Relaxed point defects in Ba5Sn4O13 (P4/mmm)

Each is one defect in a periodic cell, named by the atoms that it adds and removes. Nearby atoms may have rearranged, and its site needn't be the most stable one. Unless it was free, the lattice is the bulk crystal's, which may come from another functional.

Sn in place of one O atom (Ba80O207Sn65, charge +4), loosely relaxed in r2SCAN:
352
Lattice="8.2783 8.2783 0 -8.2783 8.2783 0 0 0 38.1086" pbc="T T T"
Sn 4.243 8.279 0.014
O -0.018 2.033 0.106
O 4.208 6.2 0.062
O 4.207 10.358 0.062
O -0.018 14.524 0.106
O -6.326 8.279 0.225
O 2.195 8.278 0.16
O 6.294 8.279 0.218
Ba -2.105 2.595 1.823
Ba -2.105 13.962 1.824
Ba -2.046 6.314 1.927
Ba -2.046 10.244 1.927
O -4.146 4.241 2.013
O 0.021 4.197 2.016
Ba -6.133 6.138 1.954
Ba 2.064 6.187 1.958
O -4.118 8.279 2.039
O 0.007 8.279 2.047
Ba -6.133 10.42 1.954
Ba 2.064 10.37 1.957
O -4.146 12.317 2.013
O 0.021 12.361 2.016
O 4.425 8.278 2.269
Sn 6.306 8.279 3.206
O 6.126 6.584 4.475
O 6.125 9.974 4.475
O -6.191 6.228 4.646
O -2.073 6.217 4.599
O 2.016 6.202 4.646
O -6.191 10.328 4.646
O -2.072 10.339 4.599
O 2.015 10.354 4.646
Ba 4.096 4.133 4.777
Ba 0.035 4.165 4.771
Ba -4.088 8.278 4.779
Ba -0.061 8.279 4.782
Ba 0.035 12.392 4.771
Ba 4.096 12.424 4.777
Ba 3.809 8.279 4.952
Ba -7.959 8.279 5.085
O -2.08 4.055 6.492
O -2.08 12.502 6.492
O -0.009 2.07 6.657
O 2.065 4.141 6.665
Sn -6.173 6.177 6.747
O -4.126 6.152 6.669
Sn -2.076 6.184 6.686
O -0.029 6.154 6.683
Sn 2.023 6.191 6.742
O 4.124 6.225 6.665
Sn 6.191 6.253 6.732
O -2.08 8.278 6.696
O 4.124 10.332 6.665
Sn 6.19 10.304 6.732
Sn -6.173 10.38 6.747
O -4.126 10.405 6.67
Sn -2.076 10.373 6.686
O -0.029 10.402 6.683
Sn 2.023 10.366 6.742
O 2.065 12.415 6.665
O -0.009 14.486 6.657
O -6.092 8.278 6.787
O 1.947 8.278 6.754
O 6.235 8.278 6.765
O -2.082 6.128 8.729
O -2.083 10.429 8.729
O -2.078 2.114 8.761
O 2.056 2.091 8.766
Ba -0.014 4.129 8.849
O 2.067 6.194 8.764
Ba -4.126 8.278 8.834
Ba -0.026 8.278 8.831
O 2.067 10.363 8.765
Ba -0.014 12.427 8.849
O -2.077 14.442 8.761
O 2.056 14.466 8.766
Ba 4.138 4.153 8.851
Ba -8.273 8.278 8.889
Ba 4.114 8.278 8.873
Ba 4.138 12.404 8.851
O -2.075 8.278 10.737
O -0.004 2.061 10.799
O -2.075 4.135 10.821
O 2.063 4.14 10.798
O -4.141 6.207 10.785
Sn -2.076 6.204 10.84
O -0.011 6.208 10.782
O 4.131 6.215 10.799
O -6.207 8.278 10.792
O 2.057 8.278 10.791
O 6.201 8.278 10.76
O -4.141 10.35 10.785
O -0.011 10.349 10.782
O 4.131 10.341 10.799
Sn -2.076 10.353 10.84
O -2.075 12.421 10.821
O 2.063 12.417 10.798
O -0.004 14.496 10.799
Sn 2.07 2.072 10.857
Sn 2.058 6.208 10.855
Sn 6.202 6.209 10.857
Sn 2.058 10.349 10.855
Sn 6.202 10.348 10.857
Sn 2.07 14.485 10.857
Ba -0.001 0 12.943
O 2.07 2.073 12.883
Ba -0.005 4.139 12.936
Ba 4.135 4.14 12.936
O -2.073 6.234 12.874
O 2.059 6.205 12.882
O 6.205 6.233 12.883
Ba -4.139 8.278 12.933
Ba -0.008 8.278 12.932
Ba 4.132 8.278 12.941
O -2.073 10.322 12.874
O 6.205 10.323 12.883
O 2.059 10.351 12.882
Ba -0.004 12.418 12.936
Ba 4.135 12.417 12.936
O 2.07 14.483 12.883
O -0.002 2.07 14.915
O -2.072 4.139 14.894
O 2.066 4.139 14.922
O -4.141 6.208 14.914
O -0.004 6.208 14.914
O 4.136 6.208 14.914
O -6.21 8.278 14.909
O -2.073 8.278 14.929
O 2.066 8.278 14.909
O 6.205 8.278 14.936
O -4.141 10.349 14.913
O -0.004 10.348 14.915
O 4.136 10.349 14.913
O -2.072 12.417 14.894
O 2.066 12.417 14.922
O -0.002 14.487 14.914
Sn 2.068 2.07 14.96
Sn -6.21 6.209 14.96
Sn -2.072 6.209 14.956
Sn 2.066 6.209 14.959
Sn 6.206 6.209 14.959
Sn -2.072 10.347 14.956
Sn 2.066 10.348 14.959
Sn 6.206 10.347 14.96
Ba -0.001 0 17.031
O -2.071 2.085 17
Ba -4.141 4.139 17.03
Ba -0.001 4.14 17.03
Ba 4.138 4.139 17.03
O -6.21 6.216 17
O -2.071 6.195 16.998
O 2.068 6.216 17
Ba -4.14 8.278 17.029
Ba -0.002 8.278 17.029
Ba 4.137 8.278 17.031
O -6.209 10.341 17
O 2.069 10.34 17
O -2.071 10.362 16.998
Ba -0.001 12.417 17.03
O -2.071 14.471 17
O 2.069 4.139 19.045
O -2.07 8.278 19.038
O 6.208 8.278 19.039
O 2.069 12.417 19.045
Sn -2.07 2.07 19.072
O 0 2.069 19.052
Sn 2.07 2.069 19.072
O -2.07 4.139 19.064
Sn -6.209 6.209 19.072
O -4.139 6.209 19.052
Sn -2.07 6.208 19.07
O 0 6.209 19.051
Sn 2.069 6.209 19.072
O 4.139 6.209 19.052
Sn 6.209 6.208 19.072
O -6.209 8.278 19.059
O 2.069 8.278 19.059
O -4.139 10.348 19.052
Sn -2.07 10.348 19.07
O 0 10.348 19.051
Sn 2.069 10.348 19.072
O 4.139 10.348 19.053
O -2.07 12.417 19.064
O 0 14.487 19.052
Ba 0.001 0 21.127
O 2.071 2.076 21.121
Ba -4.138 4.139 21.127
Ba 0.001 4.139 21.127
Ba 4.141 4.139 21.127
O -2.068 6.22 21.12
O 2.07 6.202 21.121
O 6.21 6.22 21.121
Ba -4.137 8.278 21.126
Ba 0.001 8.278 21.127
Ba 4.14 8.278 21.127
O -2.068 10.336 21.12
O 6.21 10.337 21.121
O 2.07 10.355 21.121
Ba 0.001 12.417 21.127
O 2.071 14.48 21.121
Sn -2.067 2.069 23.174
O 0.003 2.069 23.18
O -2.066 4.139 23.167
O 2.072 4.139 23.188
Sn -6.206 6.208 23.174
O -4.136 6.208 23.181
Sn -2.067 6.209 23.174
O 0.003 6.209 23.182
Sn 2.072 6.208 23.174
O 4.142 6.208 23.181
O -6.205 8.278 23.172
O -2.067 8.278 23.193
O 2.073 8.278 23.174
O 6.212 8.278 23.193
Sn -6.206 10.348 23.173
O -4.136 10.348 23.181
Sn -2.067 10.348 23.174
O 0.003 10.348 23.182
Sn 2.072 10.348 23.174
O 4.142 10.348 23.18
O -2.066 12.417 23.167
O 2.072 12.417 23.188
Sn -2.067 14.487 23.174
O 0.003 14.487 23.18
O -2.066 2.079 25.231
Ba -4.135 4.139 25.213
Ba 0.004 4.14 25.213
O -6.205 6.214 25.231
O -2.066 6.199 25.232
O 2.074 6.214 25.232
Ba -8.274 8.278 25.212
Ba -4.135 8.278 25.213
Ba 0.004 8.278 25.213
Ba 4.143 8.278 25.213
O -6.205 10.342 25.231
O 2.075 10.342 25.232
O -2.066 10.358 25.232
Ba -4.135 12.417 25.213
Ba 0.004 12.417 25.213
O -2.066 14.477 25.231
Sn -2.064 2.07 27.274
O 0.005 2.07 27.299
O -2.065 4.139 27.309
O 2.076 4.14 27.295
Sn -6.203 6.208 27.274
O -4.134 6.209 27.3
Sn -2.064 6.209 27.276
O 0.006 6.208 27.299
Sn 2.075 6.209 27.276
O 4.144 6.209 27.299
O -6.204 8.278 27.305
O -2.063 8.278 27.291
O 2.075 8.278 27.303
O 6.215 8.278 27.291
Sn -6.203 10.348 27.274
O -4.134 10.348 27.3
Sn -2.064 10.348 27.276
O 0.006 10.348 27.298
Sn 2.075 10.347 27.276
O 4.144 10.348 27.3
O -2.065 12.417 27.309
O 2.076 12.417 27.295
Sn -2.064 14.486 27.274
O 0.005 14.486 27.299
O -2.064 2.063 29.349
O 2.074 2.074 29.348
Ba -4.133 4.14 29.288
Ba 0.007 4.142 29.29
O -6.204 6.204 29.348
O 6.214 6.216 29.349
Ba -8.273 8.278 29.283
Ba -4.131 8.278 29.29
Ba 0.007 8.278 29.292
Ba 4.145 8.278 29.29
Ba -4.133 12.417 29.288
Ba 0.007 12.414 29.29
O -2.061 6.216 29.351
O 2.076 6.208 29.352
O -2.06 10.341 29.351
O 2.076 10.348 29.352
Sn -2.063 2.074 31.394
O 0.006 2.075 31.416
O -2.06 4.142 31.411
O 2.078 4.141 31.42
Sn -6.201 6.207 31.392
O -4.131 6.212 31.415
Sn -2.061 6.213 31.4
O 0.01 6.212 31.425
Sn 2.079 6.21 31.401
O 4.147 6.212 31.422
O -6.198 8.278 31.409
O -2.06 8.278 31.424
O 2.083 8.278 31.427
O 6.211 8.278 31.426
Sn -6.201 10.35 31.392
O -4.131 10.345 31.415
Sn -2.061 10.344 31.4
O 0.01 10.345 31.425
Sn 2.079 10.347 31.401
O 4.147 10.345 31.422
O -2.06 12.415 31.411
O 2.078 12.416 31.42
Sn -2.063 14.483 31.394
O 0.006 14.482 31.416
Ba -8.271 8.278 33.245
Ba -4.132 4.145 33.271
Ba 0.014 4.147 33.28
Ba -4.138 8.278 33.279
Ba 0.021 8.278 33.287
Ba 4.156 8.278 33.284
Ba -4.132 12.412 33.271
Ba 0.013 12.41 33.28
O -2.068 2.08 33.481
O -6.197 6.208 33.476
O -2.063 6.212 33.487
O 2.083 6.213 33.492
O -6.197 10.349 33.476
O -2.063 10.345 33.487
O 2.084 10.345 33.492
O -2.068 14.478 33.481
O 8.264 8.278 35.911
Ba -2.086 2.128 36.016
Ba 2.093 2.095 36.021
O 0.035 4.085 36.015
O 4.132 4.161 35.996
Ba -6.184 6.185 36.021
O -4.261 8.279 36.042
O 0.13 8.279 36.041
O 4.133 12.397 35.996
O 0.036 12.473 36.015
Ba -2.086 14.43 36.016
Ba 2.12 6.238 36.069
Ba -2.04 6.255 36.06
O 4.264 8.279 36.083
Ba -2.04 10.303 36.06
Ba 2.12 10.32 36.069
Sn 8.258 8.279 37.881
Sn -4.152 4.186 38.021
Sn 0.045 4.172 38.037
O -2.054 4.277 38.005
O -2.053 8.279 38.045
O -2.054 12.281 38.006
Sn -4.152 12.371 38.021
Sn 0.045 12.385 38.037
O 2.086 4.141 38.099
O -4.181 6.234 38.066
O 0.076 6.226 38.075
Sn -4.159 8.279 38.077
Sn 0.06 8.279 38.081
O -4.181 10.323 38.066
O 0.076 10.332 38.075
O 2.086 12.417 38.099

Sn in place of one O atom (Ba80O207Sn65, charge +3, atomic moments summing to 0.6 μB), loosely relaxed in r2SCAN:
352
Lattice="8.2783 8.2783 0 -8.2783 8.2783 0 0 0 38.1086" pbc="T T T"
O -2.068 4.266 0.08
O 2.119 8.29 0.122
O 4.207 10.332 0.123
O -0.002 14.532 0.061
O -0.077 1.968 0.185
O -6.256 8.291 0.162
Ba -2.056 6.523 1.923
Ba -2.057 10.295 1.931
Ba 2.137 2.145 1.975
O 0.184 4.253 2.045
Ba 2.062 6.185 1.966
O 4.489 8.117 2.031
O -4.103 8.301 2.026
O -0.031 8.303 2.028
Sn 6.478 8.754 1.959
Ba 2.048 10.397 1.968
O -4.207 12.346 2.02
O 0.033 12.384 2.021
O 3.915 12.567 2.044
Ba 2.1 14.434 1.97
Ba -2.157 13.961 2.073
Ba -2.119 3.386 2.599
O 2.047 2.052 4.632
O -2.076 6.121 4.579
O 2.087 6.207 4.628
O 2.085 10.348 4.628
O -2.07 10.364 4.6
O -2.059 14.472 4.633
O 2.043 14.503 4.638
O 6.208 10.287 4.699
Ba -4.157 8.279 4.79
Ba 0.022 8.282 4.787
Ba 4.162 8.28 4.84
Ba -4.15 12.392 4.833
Ba 0.005 12.401 4.816
Ba 0.13 4.179 4.908
Ba 8.269 8.282 4.935
Ba 3.995 12.467 4.932
O -2.07 8.262 6.629
O 0.006 2.076 6.735
O -2.07 4.137 6.694
O 2.095 4.138 6.705
O -4.149 6.212 6.693
Sn -2.069 6.199 6.693
O 0.009 6.211 6.684
Sn 2.087 6.222 6.722
O 4.146 6.207 6.694
O -6.215 8.278 6.723
O 2.08 8.277 6.698
O 6.213 8.27 6.732
Sn -6.199 10.338 6.731
O -4.137 10.334 6.673
Sn -2.068 10.335 6.696
O -0.001 10.332 6.678
Sn 2.062 10.334 6.722
O 4.13 10.361 6.727
O -2.07 12.406 6.692
O 2.039 12.42 6.711
Sn -2.073 14.473 6.724
O -0.007 14.491 6.713
Sn 2.052 14.499 6.736
Sn -2.076 2.074 6.756
O -2.067 6.217 8.753
O 2.071 6.204 8.766
Ba -4.132 8.271 8.835
Ba -0.005 8.271 8.832
Ba 4.142 8.275 8.849
O -2.073 10.322 8.752
O 2.058 10.347 8.769
O 6.206 10.349 8.787
O -6.191 10.352 8.773
Ba -4.134 12.41 8.844
Ba -0.005 12.408 8.841
O -2.072 14.473 8.773
O 2.069 14.479 8.775
Ba 0.003 4.142 8.853
Ba 8.273 8.275 8.865
Ba 4.137 12.417 8.857
O 0.002 2.068 10.807
O -2.069 4.138 10.807
O 2.071 4.136 10.818
O -4.137 6.205 10.808
Sn -2.068 6.207 10.849
O 0.001 6.205 10.811
O 4.14 6.204 10.813
O -6.207 8.275 10.805
O -2.068 8.273 10.815
O 2.069 8.274 10.804
O 6.209 8.274 10.821
O -4.136 10.343 10.818
Sn -2.069 10.341 10.85
O -0.002 10.342 10.808
O 4.138 10.345 10.813
O -2.069 12.409 10.806
O 2.07 12.413 10.819
O 0 14.482 10.819
Sn 2.071 6.206 10.853
Sn -6.205 10.344 10.854
Sn 2.067 10.343 10.852
Sn 6.209 10.346 10.862
Sn -2.07 14.48 10.854
Sn 2.07 14.484 10.856
O -2.065 2.073 12.891
Ba 0.002 4.137 12.928
O -6.202 6.211 12.888
O -2.071 6.2 12.887
O 2.072 6.211 12.887
Ba -4.137 8.274 12.925
Ba 0.001 8.274 12.925
Ba 4.139 8.273 12.927
O -6.212 10.338 12.888
O -2.063 10.346 12.887
O 2.066 10.337 12.887
Ba -4.137 12.412 12.926
Ba 0 12.411 12.926
Ba 4.14 12.415 12.929
O -2.072 14.475 12.888
Ba 0.002 16.552 12.929
O 0.001 2.065 14.935
O -2.068 4.135 14.934
O 2.071 4.135 14.921
O -4.138 6.204 14.932
O 0.002 6.204 14.923
O 4.141 6.204 14.931
O -6.208 8.274 14.936
O -2.068 8.274 14.921
O 2.072 8.274 14.935
O 6.21 8.274 14.92
O -4.138 10.343 14.922
O 0.002 10.343 14.932
O 4.14 10.344 14.924
O -2.068 12.413 14.933
O 2.071 12.413 14.921
O 0.001 14.483 14.922
Sn -2.068 6.205 14.955
Sn 2.071 6.205 14.955
Sn -6.207 10.344 14.955
Sn -2.068 10.343 14.954
Sn 2.071 10.344 14.955
Sn 6.21 10.344 14.957
Sn -2.068 14.483 14.955
Sn 2.071 14.483 14.955
Ba 0.002 4.135 17.02
O -2.064 6.21 17.001
O 2.067 6.199 17.001
Ba -4.137 8.274 17.019
Ba 0.001 8.274 17.019
Ba 4.141 8.274 17.02
O -6.202 10.35 17.002
O -2.073 10.338 17.001
O 2.075 10.349 17.001
O 6.206 10.338 17.003
Ba -4.138 12.413 17.019
Ba 0.002 12.413 17.019
Ba 4.14 12.413 17.02
O -2.064 14.488 17.001
O 2.067 14.477 17.001
Ba 0.002 16.552 17.02
O -2.068 12.413 19.05
O 0.002 2.065 19.052
O -2.068 4.135 19.051
O 2.071 4.135 19.062
O -4.138 6.205 19.052
Sn -2.068 6.204 19.068
O 0.002 6.205 19.06
Sn 2.071 6.204 19.068
O 4.141 6.205 19.052
O -6.207 8.274 19.05
O -2.068 8.274 19.062
O 2.071 8.274 19.05
O 6.21 8.274 19.062
Sn -6.207 10.344 19.068
O -4.137 10.344 19.061
Sn -2.068 10.344 19.067
O 0.002 10.344 19.051
Sn 2.071 10.344 19.068
O 4.141 10.344 19.061
Sn 6.21 10.344 19.069
O 2.071 12.413 19.062
Sn -2.068 14.483 19.068
O 0.002 14.483 19.061
Sn 2.071 14.483 19.068
O -2.063 2.071 21.121
Ba 0.002 4.135 21.121
O -6.203 6.211 21.12
O -2.072 6.199 21.12
O 2.076 6.21 21.12
Ba -4.137 8.274 21.12
Ba 0.002 8.274 21.121
Ba 4.141 8.274 21.121
O -6.212 10.338 21.12
O 2.066 10.338 21.12
O -2.063 10.351 21.12
Ba -4.137 12.413 21.121
Ba 0.002 12.412 21.121
Ba 4.141 12.413 21.121
O -2.072 14.477 21.12
Ba 0.002 16.552 21.121
O 0.002 2.065 23.186
O -2.068 4.135 23.188
O 2.072 4.135 23.174
O -4.138 6.205 23.186
Sn -2.068 6.205 23.17
O 0.002 6.203 23.176
Sn 2.071 6.205 23.17
O 4.141 6.205 23.186
O -6.207 8.274 23.189
O -2.067 8.274 23.171
O 2.071 8.274 23.188
O 6.212 8.274 23.175
Sn -6.207 10.344 23.17
O -4.138 10.342 23.176
Sn -2.068 10.344 23.17
O 0.002 10.344 23.187
Sn 2.071 10.344 23.17
O 4.141 10.342 23.176
Sn 6.21 10.344 23.17
O -2.068 12.414 23.189
O 2.072 12.413 23.174
Sn -2.068 14.483 23.17
O 0.002 14.482 23.177
Sn 2.071 14.483 23.17
Ba 0.002 4.135 25.208
O -2.063 6.213 25.227
O 2.067 6.197 25.227
Ba -4.136 8.274 25.209
Ba 0.002 8.273 25.209
Ba 4.141 8.274 25.209
O -2.073 10.335 25.227
O 6.206 10.337 25.227
O -6.202 10.351 25.227
O 2.076 10.351 25.227
Ba -4.138 12.413 25.208
Ba 0.003 12.413 25.208
Ba 4.141 12.413 25.208
O -2.064 14.49 25.227
O 2.067 14.475 25.227
Ba 0.002 16.552 25.208
O 0.002 2.064 27.291
O -2.067 4.135 27.286
O 2.072 4.135 27.303
O -4.137 6.203 27.29
Sn -2.067 6.205 27.269
O 0.002 6.204 27.298
Sn 2.071 6.205 27.268
O 4.141 6.204 27.29
O -6.207 8.274 27.287
O -2.067 8.274 27.305
O 2.072 8.274 27.285
O 6.211 8.274 27.302
Sn -6.206 10.344 27.268
O -4.137 10.344 27.299
Sn -2.067 10.343 27.268
O 0.003 10.343 27.29
Sn 2.072 10.343 27.268
O 4.141 10.344 27.297
Sn 6.21 10.344 27.268
O -2.067 12.413 27.287
O 2.072 12.413 27.303
Sn -2.068 14.483 27.267
O 0.002 14.483 27.298
Sn 2.072 14.483 27.267
O -2.066 2.073 29.346
Ba -4.135 4.134 29.286
Ba 0.001 4.136 29.288
O -6.202 6.211 29.343
O -2.068 6.195 29.346
O 2.073 6.215 29.346
Ba -4.135 8.273 29.286
Ba 0.004 8.273 29.288
Ba 4.14 8.274 29.287
O -6.211 10.336 29.343
O -2.061 10.349 29.344
O 2.071 10.332 29.345
Ba -4.136 12.413 29.285
Ba 0.002 12.411 29.287
O -2.071 14.477 29.343
Ba 0.003 16.552 29.281
O 0.002 2.071 31.406
O -2.065 4.135 31.419
O 2.07 4.136 31.394
O -4.133 6.202 31.408
Sn -2.065 6.205 31.401
O 0.002 6.201 31.41
Sn 2.07 6.204 31.4
O 4.14 6.205 31.408
O -6.2 8.273 31.41
O -2.066 8.272 31.398
O 2.074 8.273 31.425
O 6.206 8.274 31.397
Sn -6.203 10.346 31.393
O -4.135 10.341 31.396
Sn -2.065 10.341 31.397
O 0.004 10.341 31.409
Sn 2.072 10.342 31.399
O 4.142 10.341 31.41
Sn 6.21 10.344 31.399
O -2.065 12.411 31.407
O 2.075 12.41 31.394
Sn -2.069 14.48 31.395
O 0.003 14.476 31.4
Sn 2.076 14.478 31.394
Ba 0.002 16.549 33.236
Ba -0.004 4.132 33.285
Ba -4.136 8.277 33.28
Ba 0.007 8.27 33.286
Ba 4.148 8.277 33.284
Ba -4.134 12.408 33.266
Ba 0.003 12.414 33.277
Ba 4.151 12.403 33.274
O 2.082 2.084 33.469
O -2.068 6.211 33.486
O 2.07 6.189 33.483
O 6.205 6.204 33.475
O -2.067 10.335 33.476
O 6.207 10.342 33.486
O 2.071 10.358 33.482
O 2.085 14.462 33.471
O -8.206 8.295 35.851
O -4.084 4.094 36.026
Ba -6.143 6.147 36.018
O -4.24 8.278 36.014
O 0.1 8.284 36.012
O 4.149 8.295 36.018
Ba -6.157 10.383 36.009
O -4.124 12.42 35.982
O -0.021 12.475 36.009
Ba -2.096 14.403 36.035
Ba -2.103 2.13 36.084
O -0.055 4.031 36.051
Ba -2.054 6.215 36.085
Ba 2.057 6.202 36.062
Ba -2.056 10.333 36.063
Ba 2.08 10.339 36.059
Sn -8.2 8.251 37.804
O 2.06 4.097 38.021
O -2.062 8.309 38.017
Sn 4.129 8.263 38.036
Sn -4.161 12.39 38.028
Sn 0.017 12.408 38.049
O 2.071 12.409 38.016
Sn 0.005 4.136 38.086
O -4.157 6.225 38.055
O 0.035 6.219 38.053
O 4.147 6.191 38.085
O 6.268 8.214 38.051
Sn -4.158 8.286 38.054
Sn 0.039 8.288 38.055
O -4.159 10.337 38.059
O 0.036 10.347 38.061
O -2.071 12.344 38.072
Sn 4.131 12.422 38.073
